Relaxed surfaces of Sc20O19 (I4/m)

Miller indices refer to the conventional cell with roughly a = 10.0 Å, c = 9.0 Å. A slab's termination, or an adsorbate's site, needn't be the most stable one. Unless it was free, the lattice is the bulk crystal's, which may come from another functional.

A (001) slab with Sc30O16 beyond the crystal's formula (54 O and 70 Sc atoms), relaxed in r2SCAN:
124
Lattice="9.9536 0 0 0 9.9536 0 0 0 28.2436" pbc="T T F"
Sc 4.956 9.949 7.231
O 0.02 0.049 7.299
O 5.918 1.905 7.29
O 2.024 3.985 7.313
O 3.97 8.02 7.293
Sc 0.992 1.987 7.448
Sc 6.906 3.883 7.419
Sc 0.065 4.948 7.417
Sc 3.001 5.997 7.444
Sc 9.021 8.041 7.426
Sc 7.937 0.949 7.482
Sc 3.932 2.923 7.469
Sc 5.946 7.027 7.453
Sc 2.023 9.04 7.481
Sc -0.001 0 9.549
Sc 5.943 1.951 9.543
Sc 1.979 3.987 9.538
Sc 7.966 5.97 9.493
Sc 4.013 8.01 9.547
Sc 8.93 2.989 9.588
Sc 4.995 4.982 9.562
Sc 0.998 6.978 9.592
Sc 7.043 8.926 9.627
Sc 2.917 1.013 9.668
O 7.948 0.995 9.721
O 0.956 2.027 9.738
O 3.954 2.987 9.731
O 6.947 3.957 9.741
O 0.01 4.971 9.739
O 2.995 5.983 9.732
O 5.976 6.977 9.725
O 9.003 7.945 9.744
O 2.012 8.959 9.722
O 2.996 1.017 11.904
Sc 7.931 0.993 11.905
Sc 0.988 2 11.91
O 5.949 2.012 11.88
Sc 3.968 2.977 11.886
O 8.934 3.017 11.866
O 2.002 4.004 11.861
Sc 6.954 3.964 11.878
O 4.976 4.978 11.864
Sc 9.952 4.977 11.879
Sc 2.999 5.99 11.88
O 7.952 5.952 11.87
O 1.018 6.934 11.865
Sc 5.985 6.977 11.874
O 4.006 7.942 11.882
Sc 8.964 7.953 11.907
O 6.959 8.933 11.886
Sc 2.022 8.958 11.91
Sc 4.981 0.001 11.969
Sc 2.959 0.988 14.107
Sc 5.97 2.017 14.131
O 3.974 2.954 14.084
Sc 8.96 2.96 14.113
Sc 2.017 3.989 14.137
O 6.999 3.971 14.08
O 0.001 4.978 14.072
O 2.952 5.98 14.076
Sc 7.934 5.959 14.148
Sc 0.991 6.998 14.111
O 5.987 7.005 14.08
Sc 3.986 7.933 14.133
Sc 6.997 8.971 14.096
Sc 9.951 9.95 14.073
O 4.976 -0.001 14.172
O 7.931 1.005 14.164
O 1.003 2.023 14.159
Sc 4.979 4.981 14.171
O 8.944 7.925 14.164
O 2.025 8.95 14.167
Sc 3.988 2.977 16.334
O 1.981 3.96 16.34
Sc 6.999 3.984 16.339
Sc 9.949 4.976 16.275
Sc 2.955 5.973 16.333
Sc 5.967 6.977 16.337
Sc 4.978 0 16.365
O 2.975 0.973 16.383
Sc 7.976 1.013 16.365
Sc 1.009 2 16.358
O 5.996 1.96 16.377
O 8.982 2.965 16.363
O 7.971 5.997 16.357
O 0.971 6.988 16.362
O 3.959 7.996 16.379
Sc 8.945 7.953 16.37
Sc 1.978 8.941 16.364
O 6.979 8.979 16.374
O 0.001 9.952 16.38
O 4.966 0.006 18.504
O 7.983 1.02 18.503
O 1.023 1.99 18.513
O 4.02 2.95 18.506
O 6.983 3.982 18.523
O 2.964 5.971 18.522
O 5.928 6.986 18.5
O 8.954 7.954 18.518
O 1.982 8.947 18.511
Sc 2.06 3.963 18.575
Sc 7.888 6.004 18.616
Sc 2.998 0.99 18.706
Sc 6.001 1.988 18.655
Sc 8.987 3.026 18.7
Sc 4.978 4.976 18.695
Sc 0.964 6.921 18.696
Sc 3.979 7.952 18.652
Sc 9.935 9.949 18.682
Sc 6.964 8.961 18.75
Sc 4.911 0.028 20.826
Sc 8.025 1.094 20.824
Sc 1.045 2.054 20.775
Sc 3.985 2.99 20.795
Sc 6.993 4.027 20.762
Sc 2.954 5.89 20.763
Sc 5.91 6.889 20.817
Sc 8.984 7.903 20.791
Sc 1.975 8.933 20.799
O 2.953 0.992 20.93
O 4.957 4.928 20.945
O 9.013 3.072 20.954
Sc 0.02 4.981 21.012
O 1.007 6.91 20.951

A (001) slab with Sc10O5 beyond the crystal's formula (43 O and 50 Sc atoms), relaxed in r2SCAN:
93
Lattice="9.9536 0 0 0 9.9536 0 0 0 23.7957" pbc="T T F"
O 2.963 0.982 7.326
O 5.961 1.993 7.303
O 3.964 7.962 7.304
O 7 8.957 7.316
O 2.001 3.981 7.369
Sc 6.976 3.985 7.439
O 7.974 6.009 7.356
O 0.979 7 7.372
O 0.013 9.929 7.396
Sc 4.986 0 7.475
Sc 7.914 0.962 7.515
Sc 1.019 1.973 7.497
Sc 3.964 2.916 7.51
Sc 0.028 5.004 7.508
Sc 2.958 5.993 7.501
Sc 5.968 7.047 7.519
Sc 8.943 7.967 7.538
Sc 2.042 8.963 7.553
Sc 9.939 0.026 9.627
Sc 2.97 0.999 9.614
Sc 5.997 2.022 9.576
Sc 8.937 2.985 9.643
Sc 1.974 3.959 9.586
Sc 4.981 4.975 9.624
Sc 7.954 5.957 9.577
Sc 1.029 6.953 9.609
Sc 3.987 7.943 9.598
Sc 6.966 8.971 9.617
O 7.973 0.993 9.709
O 0.99 2 9.712
O 3.961 3.003 9.731
O 6.973 4.008 9.739
O 0.007 5.002 9.735
O 2.974 5.941 9.728
O 6.005 6.95 9.74
O 8.983 7.941 9.689
O 1.955 8.94 9.697
Sc 4.977 0 11.898
O 2.979 1.018 11.896
Sc 7.893 0.993 11.901
Sc 0.992 2.006 11.902
O 5.954 2.046 11.884
Sc 3.975 2.947 11.895
O 8.942 2.999 11.916
O 2.013 3.986 11.9
Sc 6.977 3.969 11.901
Sc 0 4.977 11.898
O 4.977 4.977 11.898
Sc 2.977 5.984 11.894
O 7.94 5.968 11.896
O 1.012 6.955 11.879
Sc 5.979 7.006 11.9
O 4 7.908 11.911
Sc 8.961 7.947 11.893
O 6.974 8.936 11.9
Sc 2.061 8.96 11.894
O 7.999 1.013 14.099
O 0.971 2.012 14.106
O 3.949 3.004 14.055
O 6.98 4.013 14.067
O 9.946 4.952 14.061
O 2.981 5.946 14.057
O 5.993 6.951 14.065
O 8.964 7.953 14.084
O 1.98 8.96 14.087
Sc 2.988 0.982 14.178
Sc 5.966 2.011 14.197
Sc 8.925 3 14.187
Sc 1.999 3.997 14.218
Sc 4.972 4.979 14.172
Sc 7.98 5.994 14.21
Sc 1.017 6.968 14.153
Sc 3.956 7.932 14.22
Sc 6.984 8.954 14.182
Sc 0.015 9.928 14.169
Sc 7.912 0.991 16.243
Sc 4.968 0 16.32
Sc 1.01 1.987 16.258
Sc 3.986 2.907 16.277
Sc 6.996 3.961 16.294
Sc 9.926 4.95 16.288
Sc 5.99 7.038 16.286
Sc 8.935 7.981 16.298
Sc 2.039 8.992 16.281
O 9.941 0.024 16.4
O 8.975 2.953 16.423
O 1.979 3.944 16.439
Sc 2.977 5.968 16.356
O 7.952 5.972 16.427
O 2.954 0.997 16.48
O 5.989 1.992 16.492
O 3.992 7.961 16.492
O 6.991 8.971 16.47

A (001) slab with Sc20O18 beyond the crystal's formula (94 O and 100 Sc atoms), relaxed in r2SCAN:
194
Lattice="9.9536 0 0 0 19.9071 0 0 0 23.8639" pbc="T T F"
O 7.922 0.978 7.329
O 1.011 1.997 7.32
O 8.942 7.961 7.321
O 2.03 8.978 7.328
O 7.928 10.955 7.323
O 0.997 11.985 7.328
O 8.959 17.873 7.325
O 2.028 18.906 7.324
O 4.009 2.96 7.399
O 6.939 3.969 7.388
O 3.017 5.987 7.39
O 5.946 6.995 7.404
O 4.974 9.958 7.428
O 3.991 12.937 7.448
O 5.962 16.923 7.44
O 4.98 19.904 7.433
Sc 8.954 2.909 7.542
Sc 2.028 3.96 7.532
Sc 7.928 5.996 7.534
Sc 1.001 7.044 7.545
Sc 9.952 9.964 7.464
O 6.977 13.942 7.459
O 0 14.932 7.459
Sc 4.976 14.931 7.532
O 2.975 15.916 7.456
Sc 0.002 19.897 7.472
Sc 2.929 0.984 7.583
Sc 5.997 1.978 7.573
Sc 4.978 4.977 7.576
Sc 3.957 7.978 7.574
Sc 7.022 8.972 7.583
Sc 2.937 10.963 7.583
Sc 5.99 11.936 7.566
Sc 8.962 12.889 7.581
Sc 1.979 13.916 7.562
Sc 7.97 15.944 7.56
Sc 0.992 16.974 7.578
Sc 3.965 17.923 7.566
Sc 7.02 18.897 7.583
Sc 7.985 0.994 9.633
Sc 0.998 1.999 9.616
Sc 3.946 3.006 9.64
Sc 6.988 3.967 9.624
Sc 2.963 5.987 9.625
Sc 6.008 6.948 9.645
Sc 8.96 7.96 9.618
Sc 1.966 8.963 9.635
Sc 7.987 10.952 9.645
Sc 0.993 11.924 9.646
Sc 8.954 17.933 9.643
Sc 1.969 18.907 9.642
O 5.943 1.994 9.747
Sc -0.001 4.979 9.662
O 4.976 4.979 9.721
O 4.011 7.96 9.746
O 6.928 8.953 9.747
Sc 4.982 9.962 9.655
O 3.028 10.946 9.748
O 5.944 11.945 9.746
Sc 3.949 12.951 9.676
Sc 6.954 13.905 9.678
O 1.988 13.968 9.747
Sc 0.002 14.926 9.674
O 4.978 14.927 9.684
O 7.97 15.891 9.745
Sc 3.005 15.957 9.677
O 0.997 16.869 9.75
Sc 6.003 16.909 9.67
O 4.009 17.919 9.747
Sc 4.972 19.9 9.659
O 3.028 1.001 9.751
O 8.953 3.002 9.768
O 1.996 3.999 9.774
O 7.956 5.956 9.775
O 1.001 6.957 9.769
O 8.955 12.986 9.751
O 6.923 18.915 9.754
O 4.977 0.002 11.924
Sc 2.953 0.996 11.921
O 7.934 1.012 11.933
O 0.997 2.022 11.93
Sc 5.969 2.029 11.946
O 3.969 2.954 11.893
Sc 8.96 2.966 11.927
O 7 3.979 11.895
O 0 4.979 11.936
Sc 4.976 4.972 11.897
O 2.961 5.986 11.901
Sc 0.995 6.991 11.924
O 5.976 6.996 11.908
Sc 3.982 7.94 11.94
Sc 6.997 8.956 11.912
O 4.977 9.951 11.928
Sc 2.955 10.946 11.913
Sc 5.97 11.965 11.937
O 3.98 12.908 11.934
Sc 8.962 12.902 11.918
Sc 2.023 13.934 11.943
O 6.996 13.918 11.93
O -0.001 14.928 11.94
Sc 4.977 14.935 11.888
O 2.95 15.931 11.925
Sc 7.928 15.922 11.942
Sc 0.99 16.956 11.922
O 5.983 16.957 11.919
Sc 3.986 17.882 11.942
O 8.947 17.881 11.945
O 2.026 18.906 11.938
Sc 7.002 18.916 11.922
Sc 2.022 3.984 11.951
Sc 7.933 5.975 11.952
O 8.954 7.934 11.955
O 2.016 8.944 11.963
Sc 0.001 9.958 11.967
O 7.931 10.952 11.968
O 1.008 11.976 11.97
Sc -0.001 19.902 11.976
O 2.989 0.963 14.117
O 5.976 1.945 14.113
O 8.986 2.985 14.118
O 1.949 3.984 14.116
O 8.003 5.977 14.117
O 0.965 6.971 14.118
O 3.976 7.973 14.095
O 6.974 8.974 14.089
O 0.001 9.951 14.143
O 2.98 10.931 14.09
O 5.977 11.929 14.096
O 8.988 12.936 14.117
O 1.949 13.929 14.112
O 8.007 15.923 14.11
O 0.968 16.919 14.116
O 3.98 17.968 14.114
O 6.96 18.947 14.119
Sc 4.974 0.004 14.19
O 9.952 0.003 14.18
Sc 7.977 1.025 14.186
Sc 1.028 1.979 14.188
Sc 3.984 3.007 14.218
Sc 6.943 3.979 14.219
Sc 9.948 4.968 14.209
Sc 3.01 5.967 14.229
Sc 5.97 6.97 14.246
Sc 8.922 7.983 14.219
Sc 2.014 8.943 14.239
Sc 4.977 9.952 14.202
Sc 7.942 10.963 14.24
Sc 1.031 11.924 14.224
Sc 3.979 12.932 14.248
Sc 6.945 13.936 14.231
Sc 0.005 14.938 14.205
Sc 3.008 15.931 14.222
Sc 5.976 16.904 14.221
Sc 8.927 17.929 14.194
Sc 1.972 18.881 14.187
Sc 0 -0.001 16.332
Sc 2.997 1.014 16.302
Sc 5.969 2.041 16.283
Sc 8.94 2.994 16.298
Sc 2.04 3.968 16.281
Sc 7.908 5.958 16.281
Sc 1.02 6.952 16.29
Sc 3.976 7.886 16.319
Sc 7.002 8.934 16.33
Sc -0.001 9.953 16.288
Sc 2.949 10.97 16.332
Sc 5.976 12.021 16.322
Sc 8.934 12.953 16.291
Sc 2.047 13.947 16.281
Sc 7.91 15.94 16.281
Sc 1.012 16.915 16.298
Sc 3.984 17.863 16.286
Sc 6.96 18.893 16.304
O 4.977 -0.002 16.405
O 7.954 0.988 16.405
O 0.986 1.993 16.416
O 0.003 4.972 16.436
Sc 4.978 4.966 16.4
Sc 4.975 14.941 16.391
O 9.95 14.934 16.43
O 8.968 17.914 16.424
O 2.002 18.921 16.408
O 3.98 2.946 16.536
O 7.002 3.976 16.541
O 2.947 5.953 16.536
O 5.988 6.97 16.543
O 8.984 7.935 16.46
O 1.959 8.943 16.474
O 7.992 10.961 16.476
O 0.968 11.971 16.465
O 3.966 12.933 16.544
O 7.008 13.953 16.535
O 2.949 15.932 16.54
O 5.971 16.965 16.539

A (001) slab with Sc10O2 beyond the crystal's formula (40 O and 50 Sc atoms), relaxed in r2SCAN:
90
Lattice="9.9536 0 0 0 9.9536 0 0 0 23.8639" pbc="T T F"
O 7.906 1.01 7.303
O 0.987 1.993 7.334
O 2.988 5.893 7.306
O 6 6.927 7.321
Sc 4.026 7.817 7.334
O 8.945 7.96 7.327
Sc 9.856 0.045 7.38
O 3.996 2.998 7.425
O 6.944 3.995 7.433
Sc 2.953 0.985 7.512
Sc 6.006 2.012 7.531
Sc 8.939 2.931 7.548
Sc 2.013 3.925 7.514
Sc 7.928 6.009 7.527
Sc 0.998 6.991 7.478
Sc 4.967 4.989 7.57
Sc 7.001 8.945 7.551
Sc 7.946 0.995 9.615
Sc 0.961 1.942 9.605
Sc 3.939 2.943 9.643
Sc 2.983 6.004 9.598
Sc 5.952 6.988 9.615
Sc 8.975 7.979 9.604
O 2.012 3.963 9.75
Sc 6.996 3.976 9.653
O 4.987 4.919 9.704
Sc 0.031 4.985 9.658
O 0.991 6.963 9.686
Sc 2.033 8.937 9.664
Sc 4.961 9.938 9.656
O 2.977 1 9.751
O 5.95 2.041 9.763
O 8.948 3.003 9.761
O 7.946 5.963 9.756
O 6.962 8.956 9.76
Sc 1.014 7.002 11.843
Sc 2.975 0.973 11.915
Sc 5.977 2.008 11.944
O 3.973 2.972 11.91
Sc 8.953 2.969 11.919
Sc 2.001 4.004 11.949
O 6.987 3.994 11.912
Sc 4.975 4.995 11.865
O 9.943 4.956 11.896
O 2.977 5.949 11.874
Sc 7.97 5.989 11.944
O 5.99 6.969 11.936
O 8.94 7.961 11.928
Sc 6.96 8.942 11.92
O 4.987 0.021 11.968
O 7.943 0.983 11.952
O 1.004 2.005 11.954
Sc 3.963 7.929 12.021
O 2 8.981 11.99
Sc 0.002 9.935 11.999
O 2.965 1.014 14.114
O 5.982 1.974 14.103
O 8.981 2.935 14.1
O 2 3.977 14.113
O 7.968 5.974 14.104
O 6.984 8.968 14.108
O 9.943 0.057 14.16
Sc 7.935 1.001 14.211
Sc 1.038 2.034 14.221
Sc 6.984 3.982 14.249
Sc 0.016 4.992 14.208
Sc 2.944 5.994 14.2
Sc 8.979 7.942 14.249
O 3.986 7.967 14.178
Sc 4.946 9.946 14.206
Sc 4.015 3.035 14.259
Sc 5.955 6.951 14.26
Sc 1.994 8.926 14.265
Sc 2.963 1.052 16.349
Sc 5.992 2.045 16.316
Sc 8.924 2.965 16.333
Sc 7.93 5.986 16.313
Sc 7.002 8.921 16.337
Sc 0.009 9.941 16.294
O 7.986 0.982 16.431
O 0.981 1.979 16.439
Sc 2.024 3.992 16.351
Sc 3.979 7.939 16.386
O 3.989 2.984 16.53
Sc 5.074 4.932 16.484
O 5.985 6.97 16.537
Sc 0.95 7.114 16.53
O 8.93 8.003 16.543
O 7.024 3.967 16.561
O 1.989 9.037 16.558

A (001) slab with Sc10 beyond the crystal's formula (57 O and 70 Sc atoms), relaxed in r2SCAN:
127
Lattice="9.9536 0 0 0 9.9536 0 0 0 28.3117" pbc="T T F"
O 3.992 2.996 7.334
O 6.965 4.016 7.335
O 8.946 7.901 7.316
O 2.049 8.913 7.31
Sc 0.068 9.791 7.336
O 2.997 5.977 7.381
O 5.961 6.965 7.372
Sc 2.983 0.975 7.491
Sc 5.938 2.096 7.512
Sc 8.933 2.979 7.458
Sc 2.109 4.014 7.513
Sc 4.988 4.973 7.512
Sc 7.9 6 7.53
Sc 1.01 7 7.547
Sc 3.96 7.89 7.532
Sc 6.985 8.904 7.496
Sc 4.984 0.011 9.643
Sc 7.97 1.008 9.622
Sc 0.995 1.984 9.613
Sc 3.956 2.945 9.603
Sc 7.011 3.94 9.602
Sc 9.952 4.94 9.644
Sc 2.968 5.976 9.636
Sc 6.006 7.011 9.632
Sc 8.963 7.976 9.602
Sc 1.973 8.961 9.598
O 8.977 2.973 9.745
O 6.979 8.973 9.74
O 2.983 0.973 9.754
O 5.96 1.991 9.789
O 1.993 3.993 9.79
O 7.972 5.981 9.752
O 0.992 6.947 9.758
O 3.972 7.966 9.757
O 4.98 0 11.917
Sc 2.965 0.983 11.924
O 7.924 1.015 11.936
O 1.018 2.026 11.936
O 3.965 2.928 11.873
Sc 8.967 2.964 11.92
O 7.021 3.964 11.869
O 0.005 4.976 11.919
O 2.933 5.987 11.881
Sc 7.909 5.959 11.939
Sc 0.988 6.99 11.924
O 5.99 7.024 11.88
Sc 3.992 7.906 11.947
O 8.943 7.933 11.913
O 2.019 8.943 11.914
Sc 6.993 8.965 11.917
Sc 0.001 0 11.985
Sc 5.961 2.049 11.951
Sc 2.05 3.991 11.953
Sc 4.983 4.978 11.956
O 8.019 5.982 14.149
Sc 8.946 7.992 14.15
O 0 0 14.156
Sc 4.977 0 14.156
O 2.995 0.975 14.16
Sc 7.991 1.007 14.16
O 5.981 1.934 14.158
Sc 1.008 1.962 14.162
Sc 3.987 3.016 14.158
O 8.978 2.996 14.16
O 1.935 3.971 14.162
Sc 6.935 3.988 14.154
Sc 0 4.977 14.156
Sc 3.018 5.966 14.158
Sc 5.967 6.938 14.154
O 0.976 6.957 14.152
O 3.972 8.019 14.153
Sc 1.963 8.946 14.152
O 6.958 8.979 14.152
Sc -0.001 0 16.327
O 4.974 0 16.395
Sc 2.961 0.989 16.395
O 7.934 1.01 16.398
O 1.011 2.02 16.399
Sc 5.962 2.048 16.365
O 3.964 2.93 16.432
Sc 8.966 2.963 16.388
Sc 2.044 3.994 16.373
O 7.02 3.967 16.431
Sc 4.971 4.976 16.356
O 9.948 4.978 16.393
O 2.933 5.989 16.442
Sc 7.903 5.962 16.359
Sc 0.987 6.99 16.392
O 5.989 7.025 16.439
Sc 3.992 7.905 16.361
O 8.935 7.928 16.376
O 2.029 8.939 16.376
Sc 6.988 8.97 16.388
O 7.96 5.961 18.522
O 3.994 7.963 18.523
O 2.974 0.981 18.571
O 5.982 1.987 18.555
O 8.961 3.007 18.553
O 1.982 3.973 18.56
O 0.976 6.981 18.566
O 6.97 8.981 18.558
Sc 7.98 0.992 18.713
Sc 0.99 1.977 18.71
Sc 3.947 2.942 18.68
Sc 6.985 3.977 18.676
Sc 0.002 5.013 18.668
Sc 2.942 6.013 18.709
Sc 5.998 7.009 18.709
Sc 8.958 7.969 18.699
Sc 1.983 8.945 18.69
Sc 4.969 9.942 18.669
Sc 2.969 1.049 20.815
Sc 5.993 2.063 20.78
Sc 8.944 2.953 20.765
Sc 2.053 3.954 20.781
Sc 4.966 4.981 20.8
Sc 7.845 5.939 20.798
Sc 4.015 7.857 20.8
Sc 6.971 8.979 20.821
O 3.992 2.989 20.94
O 6.956 3.977 20.931
Sc 1.02 6.975 20.853
Sc 9.886 0.163 20.976
O 7.905 1.041 21.002
O 1.008 2.052 20.996
O 2.989 5.937 20.977
O 5.961 6.957 20.978

A (001) slab with Sc30O18 beyond the crystal's formula (56 O and 70 Sc atoms), relaxed in r2SCAN:
126
Lattice="9.9536 0 0 0 9.9536 0 0 0 28.2436" pbc="T T F"
Sc 4.977 0 7.232
O 0 0 7.288
O 5.938 1.947 7.284
O 1.965 4.011 7.316
O 7.989 5.942 7.316
O 4.016 8.007 7.284
Sc 0.964 1.987 7.439
Sc 6.945 3.95 7.429
Sc 0 4.977 7.425
Sc 3.008 6.003 7.429
Sc 8.99 7.967 7.439
Sc 7.937 0.939 7.463
Sc 3.936 2.955 7.455
Sc 6.017 6.998 7.455
Sc 2.017 9.014 7.463
Sc 0 0 9.536
Sc 5.937 1.941 9.537
Sc 1.993 3.978 9.533
Sc 7.96 5.975 9.533
Sc 4.017 8.012 9.537
Sc 2.916 1.015 9.648
Sc 8.935 2.963 9.621
Sc 4.977 4.977 9.583
Sc 1.018 6.991 9.621
Sc 7.038 8.939 9.648
O 7.942 0.993 9.71
O 0.957 2.033 9.725
O 3.964 2.985 9.724
O 6.964 3.971 9.726
O 0 4.977 9.727
O 2.989 5.983 9.726
O 5.99 6.969 9.724
O 8.997 7.92 9.725
O 2.011 8.96 9.71
O 2.996 1.016 11.896
Sc 7.937 0.991 11.908
Sc 0.99 1.991 11.91
O 5.949 2.009 11.878
Sc 3.967 2.976 11.885
O 8.937 3.017 11.874
O 1.999 4.003 11.856
Sc 6.953 3.962 11.883
Sc 0 4.977 11.88
O 4.977 4.977 11.862
Sc 3.001 5.991 11.883
O 7.955 5.95 11.856
O 1.017 6.937 11.874
Sc 5.987 6.978 11.885
O 4.005 7.945 11.878
Sc 8.963 7.963 11.91
O 6.957 8.937 11.896
Sc 2.017 8.963 11.908
Sc 4.977 0 11.968
Sc 0 0 14.087
Sc 2.954 0.989 14.106
Sc 5.968 2.021 14.127
O 3.973 2.949 14.082
Sc 8.962 2.956 14.117
Sc 2.023 3.988 14.138
O 7.004 3.972 14.077
O 0 4.977 14.07
O 2.95 5.982 14.077
Sc 7.931 5.966 14.138
Sc 0.992 6.998 14.117
O 5.98 7.005 14.082
Sc 3.985 7.933 14.127
Sc 6.999 8.964 14.106
O 4.977 0 14.174
O 7.926 1.005 14.166
O 1.004 2.028 14.162
Sc 4.977 4.977 14.157
O 8.95 7.926 14.162
O 2.027 8.949 14.166
Sc 3.987 2.986 16.333
O 1.98 3.961 16.348
Sc 6.994 3.986 16.336
Sc 0 4.977 16.275
Sc 2.96 5.968 16.336
O 7.973 5.993 16.348
Sc 5.967 6.968 16.333
O 0 0 16.381
Sc 4.977 0 16.363
O 2.978 0.973 16.387
Sc 7.978 1.015 16.36
Sc 1.01 2.001 16.358
O 5.994 1.96 16.37
O 8.982 2.968 16.366
O 0.972 6.985 16.366
O 3.96 7.994 16.37
Sc 8.943 7.953 16.358
Sc 1.976 8.939 16.36
O 6.975 8.98 16.387
O 4.977 0 18.516
O 7.966 1.006 18.517
O 1.013 1.992 18.519
O 4.02 2.944 18.519
O 6.988 3.983 18.533
O 2.966 5.97 18.533
O 5.933 7.01 18.519
O 8.941 7.962 18.519
O 1.987 8.948 18.517
Sc 5.995 2.014 18.622
Sc 2.061 3.962 18.596
Sc 7.893 5.991 18.596
Sc 3.958 7.94 18.622
Sc 0 0 18.661
Sc 2.984 0.999 18.711
Sc 8.993 3.036 18.707
Sc 4.977 4.977 18.707
Sc 0.96 6.918 18.707
Sc 6.97 8.955 18.711
Sc 4.977 0 20.819
Sc 7.985 1.026 20.815
Sc 1.04 2.022 20.789
Sc 4.013 2.99 20.805
Sc 6.994 4.038 20.781
Sc 2.96 5.916 20.781
Sc 5.941 6.964 20.805
Sc 8.913 7.932 20.789
Sc 1.969 8.927 20.815
O 3.012 0.965 20.928
O 6.942 8.988 20.928
O 8.993 3.03 20.959
Sc 0 4.977 21.011
O 4.977 4.977 20.955
O 0.961 6.924 20.959

A (001) slab with Sc30O17 beyond the crystal's formula (55 O and 70 Sc atoms), relaxed in r2SCAN:
125
Lattice="9.9536 0 0 0 9.9536 0 0 0 28.3117" pbc="T T F"
O 3.017 5.912 7.305
O 5.998 6.911 7.333
O 8.935 7.885 7.302
Sc 9.9 9.799 7.273
O 4.024 3.032 7.411
O 6.93 4.024 7.424
Sc 4.022 7.803 7.371
Sc 3.03 0.939 7.495
Sc 5.96 2.042 7.492
Sc 8.929 2.973 7.473
Sc 2.063 3.996 7.49
Sc 7.93 6.007 7.508
Sc 1.012 6.941 7.521
Sc 6.965 8.916 7.523
Sc 4.973 4.994 7.565
Sc 4.996 0.011 9.628
Sc 7.963 0.985 9.597
Sc 0.968 1.94 9.568
Sc 3.943 2.93 9.621
Sc 7.02 3.942 9.627
Sc 0.037 4.945 9.63
Sc 2.976 5.977 9.594
Sc 5.964 6.982 9.618
Sc 8.974 7.977 9.584
Sc 1.999 8.944 9.625
O 2.989 0.98 9.74
O 8.959 2.989 9.745
O 5.011 4.907 9.717
O 7.941 5.956 9.749
O 6.969 8.938 9.744
O 5.949 2.056 9.785
O 2.033 3.966 9.78
O 0.977 6.942 9.752
O 4.991 0.019 11.941
Sc 2.965 0.97 11.895
O 7.922 0.997 11.925
O 1.013 2.012 11.931
Sc 5.967 2.03 11.949
O 3.968 2.938 11.867
Sc 8.966 2.95 11.907
O 7.014 3.973 11.862
O 0.008 4.97 11.916
Sc 4.97 4.991 11.906
O 2.942 5.961 11.867
Sc 7.929 5.969 11.948
Sc 1.015 6.991 11.905
O 5.997 6.995 11.872
O 8.953 7.931 11.911
Sc 6.977 8.948 11.895
O 2.008 8.956 11.943
Sc 2.033 3.981 11.956
Sc 3.994 7.9 12.006
Sc 9.947 9.951 11.973
O 5.98 1.939 14.116
Sc 3.014 5.975 14.147
Sc 5.963 6.937 14.145
Sc 8.945 7.988 14.149
O 0 0 14.156
Sc 4.977 0 14.156
O 2.993 0.975 14.159
Sc 7.983 1.018 14.161
Sc 1.008 1.966 14.162
Sc 3.991 3.016 14.166
O 8.984 3 14.155
O 1.946 3.974 14.16
Sc 6.939 3.978 14.165
Sc 0 4.977 14.156
O 8.008 5.98 14.152
O 0.97 6.954 14.157
O 3.974 8.014 14.196
Sc 1.971 8.936 14.151
O 6.961 8.979 14.152
Sc 0.006 0.002 16.338
Sc 5.96 2.054 16.306
Sc 2.976 1.006 16.417
O 7.945 0.997 16.368
O 1 2.023 16.401
O 3.956 2.959 16.44
Sc 8.939 2.962 16.407
Sc 2.025 3.984 16.364
O 7.011 3.993 16.444
Sc 4.983 4.962 16.406
O 9.946 4.983 16.395
Sc 7.92 5.972 16.356
Sc 0.987 7.004 16.405
O 5.986 7.016 16.445
Sc 3.987 7.923 16.363
O 8.94 7.941 16.38
O 2.032 8.957 16.387
Sc 6.988 8.983 16.416
O 4.963 9.935 16.371
O 2.94 5.981 16.45
O 7.92 5.988 18.532
O 4.005 7.897 18.527
O 2.984 1.015 18.568
O 8.977 3.012 18.56
O 2.013 3.998 18.563
O 4.943 5.047 18.595
O 0.995 6.964 18.567
O 6.965 8.974 18.571
Sc 7.954 1.009 18.687
Sc 0.98 1.977 18.728
Sc 3.989 2.972 18.694
Sc 6.978 3.977 18.717
Sc 9.916 5.009 18.682
Sc 2.934 6.012 18.685
Sc 6.01 7.024 18.69
Sc 8.986 8.014 18.744
Sc 1.991 8.969 18.715
Sc 4.957 9.942 18.684
Sc 4.981 4.96 20.747
Sc 2.989 1.038 20.789
Sc 8.942 3.013 20.79
Sc 2.024 3.947 20.804
Sc 7.891 5.957 20.822
Sc 1.024 6.98 20.838
Sc 3.993 7.911 20.819
Sc 6.924 9.015 20.817
Sc 5.932 2.15 20.941
O 3.024 5.93 20.887
O 5.93 6.922 20.9
Sc 0.054 0.154 21.039
O 1.019 2.069 21.01
O 3.956 3.043 20.978
O 6.936 4.042 21.006
